Relaxed structures: PtO2 on HgI2

In the stack, the two sheets are strained by up to about 3% to share a cell.

The stack (Hg5I10O24Pt12), relaxed in r2SCAN+rVV10:
51
Lattice="6.1997 0 0 3.0999 15.8097 0 0 0 22.6569" pbc="T T F"
I 1.548 1.581 7.03
I 4.651 4.745 7.032
I 1.549 7.903 7.03
I 4.648 11.066 7.031
I 7.75 14.229 7.03
Hg 0 0 8.795
Hg 3.1 3.161 8.797
Hg 6.2 6.327 8.802
Hg 3.098 9.482 8.796
Hg 6.198 12.649 8.795
I 4.644 1.588 10.559
I 1.554 4.742 10.572
I 4.648 7.905 10.573
I 7.747 11.061 10.555
I 4.654 14.229 10.569
O 1.858 1.035 13.726
O 4.964 1.035 13.738
O 3.412 3.669 13.723
O 6.507 3.671 13.729
O 1.859 6.31 13.728
O 4.963 6.303 13.724
O 3.407 8.945 13.726
O 6.512 8.943 13.726
O 4.96 11.574 13.725
O 8.061 11.582 13.741
O 3.404 14.213 13.734
O 6.515 14.209 13.729
Pt 0.311 0.17 14.714
Pt 3.41 0.17 14.707
Pt 1.86 2.805 14.705
Pt 4.96 2.805 14.71
Pt 3.41 5.439 14.703
Pt 6.51 5.44 14.707
Pt 1.86 8.076 14.708
Pt 4.961 8.075 14.701
Pt 3.411 10.71 14.711
Pt 6.509 10.709 14.709
Pt 4.96 13.343 14.705
Pt 8.06 13.347 14.718
O 3.406 1.937 15.687
O 6.512 1.941 15.69
O 1.862 4.573 15.686
O 4.959 4.575 15.686
O 3.412 7.207 15.684
O 6.508 7.209 15.685
O 4.96 9.839 15.685
O 8.059 9.845 15.69
O 3.415 12.479 15.692
O 6.505 12.477 15.691
O 4.963 15.109 15.687
O 8.058 15.118 15.692
